Relaxed structures: amorphous Sb28Ge20Se47Te5

A learned potential made each cell by melting and quenching, and DFT then relaxed it at 0 K.

A cell of the glass, with its volume free (20 Ge, 28 Sb, 47 Se and 5 Te atoms), relaxed in r2SCAN+rVV10:
100
Lattice="14.448 0 0 0 14.448 0 0 0 14.448" pbc="T T T"
Sb 0.142 1.433 0.092
Sb 0.351 9.472 0.106
Sb 13.419 5.591 0.307
Ge 3.495 2.849 0.539
Se 5.953 8.507 0.57
Sb 1.543 6.879 0.677
Se 3.059 10.677 0.814
Se 11.901 2.167 1.046
Se 12.512 12.774 1.164
Sb 8.555 14.131 1.211
Sb 6.109 2.418 1.404
Se 1.336 3.3 1.61
Se 6.275 5.004 1.663
Ge 11.322 8.416 1.92
Sb 8.226 11.265 1.881
Ge 11.084 0.087 1.967
Ge 4.358 9.259 2.318
Sb 3.805 13.716 2.259
Se 9.106 7.192 2.443
Se 14.241 9.555 2.657
Sb 10.455 4.967 2.752
Se 8.478 2.582 2.942
Se 12.718 6.428 2.928
Sb 3.577 6.711 2.879
Te 1.219 13.273 3.212
Se 10.327 10.932 3.368
Ge 1.877 10.599 3.53
Te 4.476 1.637 3.633
Ge 6.136 9.816 4.072
Se 11.465 0.024 4.273
Sb 13.538 3.361 4.412
Se 7.499 13.605 4.418
Se 1.81 7.327 4.737
Se 5.714 7.463 4.78
Sb 9.107 1.172 5.032
Sb 1.369 1.65 5.062
Ge 9.646 10.643 5.622
Se 4.912 11.335 5.605
Te 10.456 4.815 5.784
Se 9.039 8.355 6.064
Se 6.547 2.509 6.159
Ge 12.43 8.198 6.187
Se 1.301 10.767 6.196
Se 11.946 10.796 6.37
Sb 14.413 5.236 6.455
Sb 11.934 2.267 6.557
Sb 3.681 7.23 6.592
Sb 7.861 12.371 6.713
Se 14.301 0.342 6.782
Te 2.342 3.742 6.862
Ge 3.489 9.94 6.872
Sb 7.894 4.57 7.218
Ge 0.021 9.055 7.417
Se 9.701 13.987 7.666
Ge 9.772 8.251 8.339
Se 4.274 0.187 8.354
Ge 6.11 1.704 8.375
Se 1.451 7.439 8.487
Se 11.939 7.413 8.521
Sb 13.179 3.773 8.668
Ge 11.655 11.743 8.729
Sb 0.745 1.727 8.948
Se 9.329 3.277 8.96
Se 5.299 3.825 9.174
Se 3.553 10.645 9.177
Sb 1.036 12.444 9.289
Sb 6.422 8.635 9.363
Se 13.88 10.322 9.436
Se 9.625 10.376 9.365
Se 8.313 6.792 9.505
Sb 8.381 0.915 9.636
Se 6.812 12.585 9.857
Se 13.448 14.241 9.907
Se 4.554 7.049 10.086
Ge 2.608 8.636 10.441
Sb 4.693 13.727 10.815
Ge 11.68 4.572 10.955
Ge 5.304 3.519 11.558
Se 11.542 2.262 11.732
Se 7.126 9.023 11.842
Se 1.56 12.385 11.807
Se 6.09 1.251 11.915
Se 14.031 5.203 11.945
Sb 0.752 2.904 11.965
Sb 8.065 11.537 11.971
Se 12.448 11.548 12.077
Se 7.447 4.337 12.194
Ge 13.9 13.613 12.32
Ge 3.127 3.949 12.816
Se 3.027 6.343 13.046
Sb 4.793 9.872 13.189
Se 9.598 13.897 13.26
Se 6.047 12.173 13.577
Ge 10.046 2.558 13.703
Se 12.571 7.934 13.908
Ge 11.077 12.11 13.866
Te 3.02 0.352 14.122
Se 10.324 5.048 14.104
Sb 7.834 6.01 14.249
Se 9.655 10.224 14.333

A cell of the glass, with its volume free (20 Ge, 28 Sb, 47 Se and 5 Te atoms), relaxed in r2SCAN+rVV10:
100
Lattice="14.4116 0 0 0 14.4116 0 0 0 14.4116" pbc="T T T"
Sb 4.565 1.156 0.046
Sb 6.461 4.893 0.339
Sb 2.236 9.199 0.339
Ge 13.026 10.369 0.337
Ge 1.421 12.68 0.512
Se 0.332 0.433 0.569
Sb 11.197 2.957 0.716
Sb 3.688 5.568 0.695
Sb 9.362 12.192 0.708
Sb 14.217 7.852 0.974
Se 6.344 10.594 0.979
Se 10.04 5.178 1.549
Sb 6.503 2.393 1.789
Sb 12.829 13.726 1.934
Sb 3.655 13.208 1.983
Se 10.72 10.238 2.12
Se 13.313 3.365 2.242
Se 14.367 11.555 2.203
Sb 7.092 6.831 2.405
Se 10.27 1.309 2.533
Te 3.832 2.786 2.745
Se 4.559 7.138 2.711
Sb 4.405 10.55 2.723
Se 6.97 13.838 3.49
Ge 12.014 2.273 3.915
Ge 9.693 5.104 3.93
Sb 13.672 6.12 3.996
Sb 9.816 11.687 4.078
Te 0.67 8.584 4.242
Se 2.394 13.61 4.157
Se 1.518 4.771 4.27
Se 7.362 4.968 4.275
Se 10.435 7.358 4.332
Ge 6.12 11.79 4.441
Se 7.848 10.158 4.835
Se 13.77 1.094 4.883
Ge 3.286 1.364 4.995
Ge 5.66 0.465 5.285
Se 10.699 3.553 5.418
Sb 2.766 7.155 5.529
Te 11.952 10.586 5.605
Se 3.504 9.765 6.179
Se 7.358 1.833 6.372
Se 5.315 12.779 6.517
Se 6.461 7.585 6.636
Sb 1.591 3.682 6.724
Se 4.172 4.244 6.826
Te 13.136 5.598 6.806
Ge 13.229 13.884 6.826
Sb 11.016 7.607 6.864
Se 9.278 13.153 7.01
Ge 1.518 11.11 7.21
Ge 10.671 11.376 7.735
Se 11.633 1.195 7.891
Sb 1.205 6.45 7.916
Se 0.943 0.212 8.127
Se 9.764 5.664 8.139
Se 0.171 9.29 8.25
Sb 5.198 9.296 8.159
Sb 7.203 5.793 8.344
Ge 6.852 0.918 8.481
Se 9.202 9.693 8.632
Sb 7.486 12.759 8.881
Ge 13.801 2.146 8.988
Se 4.597 1.132 9.142
Se 12.373 12.103 9.28
Sb 4.488 3.705 9.365
Se 3.627 7.67 9.382
Se 2.816 11.486 9.42
Se 8.516 2.01 9.894
Se 1.911 3.661 9.915
Ge 11.441 14.263 9.899
Ge 1.751 9.281 10.247
Sb 10.934 8.591 10.325
Sb 0.858 13.1 10.414
Se 13.016 5.04 10.535
Se 6.834 7.173 10.581
Ge 9.063 14.131 10.67
Se 13.123 0.981 11.189
Ge 0.759 6.221 11.402
Ge 8.995 7.175 11.597
Se 9.667 4.886 11.789
Se 7.071 10.695 11.794
Se 2.692 14.257 11.777
Se 10.899 10.606 11.931
Sb 7.431 3.591 12.097
Sb 1.629 2.276 12.194
Se 5.945 13.928 12.673
Se 4.007 3.234 12.836
Se 13.323 7.745 12.796
Sb 0.824 10.935 12.942
Sb 12.698 5.202 13.072
Te 3.751 7.545 13.051
Ge 8.342 13.987 13.079
Ge 8.921 10.298 13.223
Ge 5.221 11.389 13.294
Se 0.812 4.8 13.564
Se 8.609 1.927 13.735
Se 8.865 7.979 13.845
Se 11.627 13.122 14.091

A cell of the glass, with its volume free (20 Ge, 28 Sb, 47 Se and 5 Te atoms), relaxed in r2SCAN+rVV10:
100
Lattice="14.2659 0 0 0 14.2659 0 0 0 14.2659" pbc="T T T"
Se 2.371 5.71 0.061
Se 9.724 5.872 0.265
Se 11.055 0.346 0.535
Se 7.514 1.3 0.511
Te 13.056 3.689 0.504
Se 6.133 4.748 0.452
Sb 9.818 10.303 0.518
Se 3.453 2.031 0.857
Se 13.122 7.781 1.08
Se 5.009 8.795 1.27
Ge 9.656 2.312 1.387
Sb 1.189 12.087 1.504
Se 8.639 8.57 2.042
Sb 5.728 2.741 2.119
Se 3.615 11.94 2.375
Sb 1.934 3.597 2.504
Te 0.277 0.363 2.609
Sb 2.02 8.321 2.565
Ge 12.308 9.679 2.624
Se 7.774 12.399 2.735
Ge 12.59 6.206 3.026
Se 4.02 5.1 3.129
Se 0.334 10.322 3.428
Se 0.74 6.273 3.618
Ge 9.427 1.371 3.691
Sb 7.043 10.098 3.654
Se 11.35 12.66 3.818
Sb 9.036 5.186 4.019
Se 6.847 6.615 4.345
Se 4.449 0.845 4.381
Se 11.601 2.258 4.431
Ge 12.78 0.132 4.6
Se 11.951 8.169 4.623
Ge 3.674 12.847 4.63
Se 7.86 2.973 4.714
Se 3.453 8.669 4.69
Sb 9.058 13.254 4.931
Sb 2.288 2.227 5.107
Se 8.917 9.824 5.486
Sb 4.122 4.424 5.695
Se 1.609 12.553 5.732
Te 13.98 4.397 6.036
Se 5.279 11.778 5.977
Ge 8.048 7.71 6.112
Ge 1.749 8.128 6.269
Ge 13.598 8.813 6.326
Se 9.788 6.061 6.427
Ge 1.945 5.677 6.75
Se 12.855 10.847 7.105
Sb 13.377 14.149 7.238
Sb 6.301 0.344 7.341
Sb 10.656 2.676 7.338
Se 10.717 0.083 7.595
Ge 3.118 12.112 7.715
Se 3.763 0.494 7.831
Se 6.542 7.961 7.896
Se 6.376 2.938 8.037
Sb 13.47 2.709 8.229
Se 2.589 9.32 8.164
Se 13.461 7.373 8.305
Se 8.449 11.76 8.366
Sb 10.375 8.565 8.901
Ge 8.088 5.182 8.967
Se 2.507 5.594 9.097
Ge 2.319 3.155 9.477
Sb 0.258 9.45 9.566
Sb 7.738 9.621 9.625
Se 1.146 13.33 9.563
Se 9.439 3.103 9.816
Sb 7.332 13.621 9.877
Ge 4.946 3.183 9.973
Sb 3.344 0.101 10.461
Sb 5.037 11.96 10.46
Se 9.636 6.651 10.602
Sb 12.034 12.252 10.577
Sb 11.453 4.556 10.767
Te 6.108 5.381 10.919
Se 11.663 9.641 10.891
Te 12.492 1.44 11.271
Sb 1.768 7.668 11.383
Ge 1.408 11.615 11.614
Se 5.734 1.725 11.817
Se 1.574 2.879 11.937
Se 13.794 6.463 11.922
Se 4.975 8.392 11.92
Se 9.889 12.515 11.954
Sb 9.992 0.835 12.4
Se 13.48 12.014 12.718
Sb 7.447 3.444 12.812
Ge 0.587 4.727 13.138
Se 7.806 10.244 13.073
Se 2.522 13.301 13.204
Ge 3.822 3.862 13.293
Ge 10.673 3.913 13.38
Sb 4.968 12.312 13.356
Se 1.676 9.455 13.517
Sb 11.111 7.861 13.576
Ge 4.05 9.791 13.56
Sb 6.852 7.955 13.873
Ge 13.414 1 13.96

A cell of the glass, with its volume free (20 Ge, 28 Sb, 47 Se and 5 Te atoms), relaxed in r2SCAN+rVV10:
100
Lattice="14.4221 0 0 0 14.4221 0 0 0 14.4221" pbc="T T T"
Se 1.468 7.911 0.212
Se 3.466 14.255 0.306
Te 5.316 9.459 0.591
Ge 6.24 5.303 0.78
Se 6.946 1.224 0.857
Sb 14.152 9.539 1.147
Se 12.278 2.182 1.155
Se 9.16 4.482 1.359
Se 3.947 5.715 1.466
Sb 7.339 7.694 1.479
Ge 3.387 8.049 1.617
Se 10.444 10.007 1.642
Se 12.478 5.911 1.698
Sb 0.718 12.201 1.654
Ge 9.574 12.152 1.929
Ge 11.254 3.985 2.362
Ge 1.305 3.333 2.528
Sb 7.311 3.126 2.601
Se 11.335 13.597 2.612
Se 0.422 1.095 2.991
Se 3.626 2.6 3.038
Se 9.282 1.333 3.178
Se 7.566 12.195 3.206
Ge 0.019 5.767 3.3
Sb 3.006 12.285 3.482
Sb 12.946 11.736 3.575
Ge 2.586 0.575 3.827
Te 14.238 8.679 3.908
Ge 5.148 5.719 4.293
Se 5.645 8.362 4.319
Sb 2.912 8.608 4.273
Ge 7.971 14.23 4.356
Se 9.823 6.929 4.534
Ge 8.78 9.335 4.613
Ge 11.417 3.633 4.82
Se 5.89 0.74 4.941
Se 2.785 6.149 5.031
Se 12.254 1.468 5.419
Se 13.238 5.075 5.416
Se 10.835 10.425 5.649
Sb 14.261 13.414 5.585
Se 1.768 11.639 5.714
Se 9.187 3.636 5.76
Sb 12.02 8.144 5.821
Se 2.835 0.633 6.226
Se 8.695 13.421 6.539
Ge 6.01 8.062 6.724
Se 6.175 5.675 6.785
Sb 2.163 3.013 6.941
Sb 9.154 5.952 6.923
Se 7.982 9.308 7.003
Sb 6.51 0.264 7.458
Sb 10.827 0.802 7.457
Sb 5.292 12.048 7.669
Sb 12.331 12.626 7.675
Te 13.74 9.341 8.083
Se 0.135 2.092 8.229
Se 11.525 5.295 8.295
Sb 4.191 8.834 8.54
Se 1.563 6.049 8.62
Se 3.951 2.695 8.831
Se 3.196 12.915 8.984
Sb 11.283 8.565 9.202
Sb 4.152 6.012 9.34
Se 8.041 3.618 9.626
Se 13.789 13.389 9.741
Ge 10.374 4.095 9.997
Se 7.929 7.65 10.037
Ge 11.482 1.832 10.124
Sb 0.127 3.865 10.098
Sb 6.802 11.839 10.097
Sb 1.541 10.167 10.194
Te 10.312 11.123 10.18
Ge 1.417 7.445 10.665
Sb 5.879 9.217 10.873
Se 9.647 0.441 11.119
Sb 2.735 2.927 11.166
Ge 12.549 11.998 11.183
Se 1.907 0.49 11.443
Sb 4.268 12.847 11.368
Se 5.904 1.169 11.741
Se 13.211 1.984 11.849
Se 3.309 6.546 11.794
Sb 8.041 2.567 12.045
Se 14.061 6.518 12.023
Sb 12.06 8.141 11.996
Se 10.357 5.443 12.06
Ge 8.202 6.554 12.111
Se 13.922 10.154 12.052
Se 3.133 10.589 12.25
Se 6.368 5.142 12.692
Se 12.292 12.892 13.405
Ge 10.348 0.133 13.602
Ge 10.548 10.758 13.626
Sb 13.033 3.906 13.801
Se 8.795 8.1 13.801
Ge 1.202 0.557 13.895
Sb 4.79 1.937 14.083
Se 8.746 12.527 14.08
Te 1.411 3.444 14.17

A cell of the glass, with its volume free (20 Ge, 28 Sb, 47 Se and 5 Te atoms), relaxed in r2SCAN+rVV10:
100
Lattice="14.4475 0 0 0 14.4475 0 0 0 14.4475" pbc="T T T"
Sb 10.975 1.654 0.244
Te 4.764 4.174 0.423
Ge 11.323 5.559 0.432
Ge 8.854 5.892 0.603
Se 4.373 0.165 0.761
Ge 10.77 8.879 0.754
Se 8.535 8.214 1.185
Sb 0.885 2.251 1.336
Se 11.011 11.139 1.325
Sb 5.413 12.313 1.448
Sb 6.964 2.398 1.475
Se 3.471 10.533 1.63
Se 11.762 3.61 1.787
Se 12.198 7.355 1.867
Se 9.758 14.41 1.892
Te 0.916 4.926 2.072
Sb 3.578 5.98 2.317
Sb 13.352 10.53 2.428
Te 0.342 13.079 2.454
Se 8.139 4.567 2.57
Sb 2.992 0.852 2.903
Ge 6.481 6.418 3.061
Se 1.256 8.466 3.397
Ge 2.77 10.314 3.92
Te 5.313 2.32 4.015
Se 5.348 12.993 3.963
Sb 9.805 0.416 4.426
Sb 6.527 10.769 4.587
Se 12.359 0.912 4.716
Sb 4.728 4.974 4.749
Se 9.621 12.211 4.677
Sb 12.68 5.893 4.787
Ge 1.178 12.076 4.831
Se 9.559 8.642 4.855
Sb 12.953 11.665 5.076
Se 4.426 9.353 5.348
Sb 7.653 6.939 5.446
Se 1.571 1.838 5.584
Te 9.15 4.538 5.734
Sb 0.538 7.478 5.717
Ge 11.107 7.542 6.276
Sb 11.602 2.5 6.648
Se 13.427 4.357 6.723
Sb 13.009 9.351 6.689
Sb 1.49 13.961 6.784
Ge 8.97 12.17 6.979
Se 6.752 11.393 7.077
Se 4.021 13.431 7.142
Sb 2.842 3.082 7.535
Sb 5.126 1.268 7.712
Se 3.61 6.975 7.689
Se 1.543 10.67 7.653
Se 9.514 14.328 7.873
Ge 6.058 7.671 8.034
Ge 8.924 5.209 8.257
Se 13.182 12.925 8.383
Se 10.286 7.171 8.518
Se 10.054 10.829 8.619
Se 12.849 1.625 8.731
Se 6.618 5.352 8.77
Ge 13.873 10.616 8.97
Ge 10.982 12.948 9.231
Se 0.27 6.878 9.449
Sb 3.162 11.288 9.6
Sb 1.645 1.635 9.75
Se 9.626 3.543 9.838
Ge 2.639 7.029 9.764
Sb 12.203 3.908 9.927
Se 5.776 9.24 10.064
Se 6.985 13.212 10.115
Sb 4.297 0.653 10.438
Se 1.397 12.605 10.888
Se 3.557 5.293 11.188
Se 2.609 8.955 11.287
Ge 13.266 0.041 11.502
Sb 7.996 0.936 11.516
Ge 0.256 8.211 11.494
Se 10.911 13.504 11.5
Se 5.788 2.411 11.607
Se 8.66 6.931 11.569
Sb 0.927 3.692 11.711
Ge 7.074 8.624 11.863
Se 12.749 2.641 12.192
Sb 13.294 10.389 12.214
Ge 6.678 12.261 12.232
Ge 12.181 6.137 12.53
Ge 3.037 13.581 12.659
Se 11.297 8.604 12.791
Se 8.167 10.505 12.78
Se 4.493 11.509 12.826
Sb 7.089 5.336 13.108
Se 0.028 6.694 13.332
Se 2.045 2.088 13.403
Sb 3.266 6.599 13.436
Se 7.578 13.937 13.645
Se 8.845 2.842 13.69
Se 5.738 7.602 13.712
Se 13.421 13.771 13.901
Se 0.626 10.245 14.093
Ge 1.112 12.66 14.22

A cell of the glass, with its volume free (20 Ge, 28 Sb, 47 Se and 5 Te atoms), relaxed in r2SCAN+rVV10:
100
Lattice="14.4416 0 0 0 14.4416 0 0 0 14.4416" pbc="T T T"
Ge 9.879 0.688 0.293
Se 5.593 12.808 0.311
Se 1.102 6.486 0.371
Se 0.425 2.788 0.459
Ge 8.712 9.064 0.917
Sb 11.482 12.1 0.907
Se 12.097 5.143 1.131
Se 11.959 0.262 1.282
Sb 4.537 4.255 1.263
Sb 3.579 14.121 1.28
Se 2.218 9.918 1.391
Se 8.007 1.486 1.558
Se 4.848 6.891 1.804
Se 8.578 6.841 1.882
Ge 12.961 2.999 2.145
Ge 6.486 12.203 2.424
Ge 8.434 10.741 2.724
Se 4.879 1.031 3.235
Se 4.662 10.957 3.303
Se 10.348 11.976 3.288
Ge 10.573 6.17 3.437
Te 11.83 8.534 3.373
Ge 6.636 6.696 3.525
Sb 14.183 7.064 3.501
Se 6.751 4.275 3.553
Sb 2.648 3.956 3.751
Se 13.965 11.405 3.828
Sb 1.406 9.532 3.867
Te 0.352 0.695 3.981
Sb 7.033 14.311 4.028
Se 10.225 2.802 4.058
Ge 0.048 3.414 4.362
Se 8.008 9.965 4.981
Sb 12.13 0.161 5.105
Ge 8.515 4.087 5.137
Sb 3.042 6.382 5.319
Ge 5.779 10.784 5.362
Se 9.339 6.257 5.656
Sb 2.626 14.219 5.666
Se 13.524 6.52 6.013
Sb 3.504 2.498 6.134
Ge 6.696 7.53 6.139
Ge 13.26 11.056 6.087
Sb 11.859 2.852 6.164
Se 5.857 13.072 6.16
Se 11.226 9.851 6.662
Se 5.066 5.497 6.794
Se 4.742 9.244 6.755
Se 7.651 2.926 6.948
Ge 1.081 5.611 6.993
Se 0.741 9.972 6.952
Sb 0.784 2.976 7.086
Se 13.217 13.248 7.071
Se 9.757 13.782 7.306
Sb 9.896 2.531 8.346
Sb 1.725 13.609 8.435
Sb 13.786 8.421 8.599
Sb 7.625 13.426 8.675
Ge 10.534 10.733 8.829
Sb 4 11.803 8.762
Se 5.053 1.713 9.009
Se 10.568 5.01 9.032
Se 8.035 10.793 9.026
Se 1.272 6.741 9.119
Se 12.658 1.653 9.378
Sb 4.861 6.326 9.497
Sb 11.386 13.28 9.548
Se 7.322 7.05 9.621
Te 1.836 3.266 10.084
Se 2.81 9.916 10.154
Se 10.798 8.812 10.324
Sb 3.118 0.712 10.415
Sb 0.187 10.597 10.437
Ge 8.77 5.319 10.538
Se 7.707 3.216 10.566
Sb 5.165 3.661 10.797
Se 9.099 13.84 10.922
Se 5.048 12.737 11.001
Sb 13.909 2.376 11.465
Se 13.222 4.859 11.887
Sb 8.109 11.546 11.867
Ge 10.504 10.328 12.135
Se 12.214 11.966 12.069
Ge 3.741 10.993 12.374
Se 4.175 7.123 12.526
Te 0.259 8.73 12.502
Se 9.528 6.092 12.631
Se 10.007 2.181 12.951
Te 1.707 12.754 13.001
Sb 2.835 5.077 13.45
Sb 6.696 1.505 13.646
Se 6.661 4.137 13.702
Ge 6.258 6.971 13.949
Se 6.889 9.469 13.918
Se 4.055 1.624 14.056
Ge 13.942 4.834 14.148
Se 10.853 9.177 14.237
Ge 9.284 4.256 14.343
Sb 0.251 10.797 14.432
Se 9.099 12.804 14.356
